Relaxed crystal structures

IrTaO5 (P4/nmm), relaxed in r2SCAN+rVV10:
{"group": "P4/nmm", "origin": 2, "cell": {"a": 7.021, "c": 3.68}, "sites": [["Ir", "2c", 0.25, 0.25, 0.2722], ["Ta", "2a", 0.75, 0.25, 0], ["O", "2c", 0.25, 0.25, 0.7718], ["O", "8i", 0.25, 0.5289, 0.2732]]}

IrTaO5 (P-1), relaxed in r2SCAN+rVV10:
{"group": "P-1", "cell": {"a": 6.803, "b": 4.734, "c": 5.395, "alpha": 90.62, "beta": 100.95, "gamma": 69.57}, "sites": [["Ir", "2i", 0.2995, 0.1019, 0.2918], ["Ta", "2i", 0.26, 0.6245, 0.7885], ["O", "2i", 0.0129, 0.0907, 0.2496], ["O", "2i", 0.2117, 0.3282, 0.9764], ["O", "2i", 0.2154, 0.4483, 0.4743], ["O", "2i", 0.5918, 0.1275, 0.3666], ["O", "2i", 0.5913, 0.2733, 0.8706]]}

IrTaO5 (P21/c), relaxed in r2SCAN+rVV10:
{"group": "P2_1/c", "cell": {"a": 12.608, "b": 4.729, "c": 5.386, "beta": 101.96}, "sites": [["Ir", "4e", 0.8963, 0.0136, 0.2871], ["Ta", "4e", 0.3854, 0.4885, 0.2819], ["O", "4e", 0.7556, 0.8424, 0.2389], ["O", "4e", 0.8515, 0.1852, 0.9643], ["O", "4e", 0.047, 0.1766, 0.3758], ["O", "4e", 0.3534, 0.686, 0.9762], ["O", "4e", 0.5439, 0.674, 0.3643]]}

IrTaO5 (P2/c), relaxed in r2SCAN+rVV10:
{"group": "P2/c", "cell": {"a": 12.514, "b": 4.765, "c": 5.368, "beta": 102.86}, "sites": [["Ir", "4g", 0.1366, 0.2595, 0.3054], ["Ta", "4g", 0.6417, 0.7463, 0.2538], ["O", "2e", 0, 0.0658, 0.25], ["O", "2f", 0.5, 0.5954, 0.25], ["O", "4g", 0.0902, 0.4379, 0.9826], ["O", "4g", 0.6096, 0.9295, 0.9441], ["O", "4g", 0.2906, 0.4268, 0.3876], ["O", "4g", 0.8027, 0.9259, 0.3559]]}

IrTaO5 (P21/c), relaxed in r2SCAN+rVV10:
{"group": "P2_1/c", "cell": {"a": 24.438, "b": 4.773, "c": 5.352, "beta": 90.54}, "sites": [["Ir", "2a", 0, 0, 0], ["Ir", "2d", 0.5, 0, 0.5], ["Ir", "4e", 0.1383, 0.0102, 0.9653], ["Ta", "4e", 0.2487, 0.0033, 0.2957], ["Ta", "4e", 0.3903, 0.0065, 0.1604], ["O", "4e", 0.0233, 0.1867, 0.3005], ["O", "4e", 0.0704, 0.8252, -0.0137], ["O", "4e", 0.116, 0.1838, 0.6616], ["O", "4e", 0.1686, 0.8261, 0.2758], ["O", "4e", 0.2157, 0.1753, 0.9682], ["O", "4e", 0.2653, 0.8209, 0.5898], ["O", "4e", 0.3199, 0.155, 0.2286], ["O", "4e", 0.3754, 0.819, 0.8661], ["O", "4e", 0.4255, 0.1808, 0.4824], ["O", "4e", 0.4711, 0.8256, 0.187]]}

IrTaO5 (P21/c), relaxed in r2SCAN+rVV10:
{"group": "P2_1/c", "cell": {"a": 24.684, "b": 4.734, "c": 5.419, "beta": 95.29}, "sites": [["Ta", "4e", 0.057, 0.0086, 0.3567], ["Ta", "4e", 0.1977, 0.006, 0.553], ["Ir", "4e", 0.3064, -0.0043, 0.2613], ["Ir", "4e", 0.4083, 0.0171, 0.9601], ["O", "4e", 0.0222, 0.1731, 0.6662], ["O", "4e", 0.0725, 0.8156, 0.0759], ["O", "4e", 0.1275, 0.16, 0.4528], ["O", "4e", 0.182, 0.8166, 0.8344], ["O", "4e", 0.2321, 0.1786, 0.2464], ["O", "4e", 0.2772, 0.8286, 0.562], ["O", "4e", 0.3328, 0.1697, 0.957], ["O", "4e", 0.3804, 0.8227, 0.2562], ["O", "4e", 0.4314, 0.1786, 0.6667], ["O", "4e", 0.4833, 0.8896, 0.0156]]}

IrTaO5 (P-1), relaxed in r2SCAN+rVV10:
{"group": "P-1", "cell": {"a": 6.697, "b": 9.519, "c": 5.385, "alpha": 90.02, "beta": 102.08, "gamma": 69.14}, "sites": [["Ir", "2i", 0.2868, 0.8161, 0.2853], ["Ir", "2i", 0.2798, 0.0478, 0.7856], ["Ta", "2i", 0.2695, 0.3043, 0.2669], ["Ta", "2i", 0.2856, 0.5577, 0.7718], ["O", "2i", 0.0058, 0.7937, 0.2524], ["O", "2i", 0.1867, 0.9227, 0.9629], ["O", "2i", 0.1837, 0.992, 0.4568], ["O", "2i", -0.0051, 0.2897, 0.2505], ["O", "2i", 0.2102, 0.4149, 0.9626], ["O", "2i", 0.2183, 0.4772, 0.4648], ["O", "2i", 0.594, 0.8226, 0.3714], ["O", "2i", 0.5894, 0.895, 0.8735], ["O", "2i", 0.5943, 0.3015, 0.3694], ["O", "2i", 0.5924, 0.3865, 0.8696]]}

IrTaO5 (P21/c), relaxed in r2SCAN+rVV10:
{"group": "P2_1/c", "cell": {"a": 24.409, "b": 4.76, "c": 5.365, "beta": 90.24}, "sites": [["Ta", "4e", 0.0575, 0.0088, 0.6683], ["Ta", "4e", 0.1994, 0.004, 0.5338], ["Ir", "4e", 0.3103, 0.009, 0.8616], ["Ir", "4e", 0.4474, 0.0136, 0.8331], ["O", "4e", 0.0226, 0.1714, 0.342], ["O", "4e", 0.0728, 0.818, 0.9597], ["O", "4e", 0.1286, 0.1564, 0.6018], ["O", "4e", 0.1833, 0.8206, 0.2401], ["O", "4e", 0.2332, 0.1764, 0.8581], ["O", "4e", 0.28, 0.825, 0.5534], ["O", "4e", 0.3333, 0.187, 0.1617], ["O", "4e", 0.3787, 0.819, 0.8482], ["O", "4e", 0.423, 0.1865, 0.5329], ["O", "4e", 0.4761, 0.8221, 0.1419]]}

IrTaO5 (Cmmm), relaxed in r2SCAN+rVV10:
{"group": "Cmmm", "cell": {"a": 6.612, "b": 6.469, "c": 15.301}, "sites": [["Ir", "4k", 0, 0, 0.1908], ["Ta", "4k", 0, 0, 0.4051], ["Ir", "4l", 0, 0.5, 0.0969], ["Ta", "4l", 0, 0.5, 0.3031], ["O", "4g", 0.3142, 0, 0], ["O", "8o", 0.3015, 0, 0.1989], ["O", "8o", 0.2881, 0, 0.3851], ["O", "8n", 0, 0.216, 0.1066], ["O", "8n", 0, 0.1949, 0.293], ["O", "4j", 0, 0.1934, 0.5]]}

IrTaO5 (P2/m), relaxed in r2SCAN+rVV10:
{"group": "P2/m", "cell": {"a": 6.255, "b": 3.684, "c": 7.14, "beta": 94.06}, "sites": [["Ir", "2m", 0.2225, 0, 0.1028], ["Ta", "2m", 0.7188, 0, 0.3781], ["O", "2n", 0.217, 0.5, 0.1096], ["O", "2n", 0.679, 0.5, 0.3154], ["O", "2m", 0.9154, 0, 0.1536], ["O", "2m", 0.3747, 0, 0.3631], ["O", "1d", 0.5, 0, 0], ["O", "1c", 0, 0, 0.5]]}

IrTaO5 (Pmma), relaxed in r2SCAN+rVV10:
{"group": "Pmma", "cell": {"a": 6.959, "b": 3.74, "c": 6.259}, "sites": [["Ir", "2c", 0, 0, 0.5], ["Ta", "2e", 0.25, 0, 0.0331], ["O", "2d", 0, 0.5, 0.5], ["O", "2f", 0.25, 0.5, 0.0799], ["O", "2e", 0.25, 0, 0.3722], ["O", "4i", 0.9512, 0, 0.1851]]}

IrTaO5 (Pnma), relaxed in r2SCAN+rVV10:
{"group": "Pnma", "cell": {"a": 5.226, "b": 11.853, "c": 4.583}, "sites": [["Ir", "4a", 0, 0, 0], ["Ta", "4c", 0.1884, 0.25, 0.4668], ["O", "4c", 0.38, 0.25, 0.8201], ["O", "8d", 0.0193, 0.6485, 0.8126], ["O", "8d", 0.1885, 0.0612, 0.6761]]}
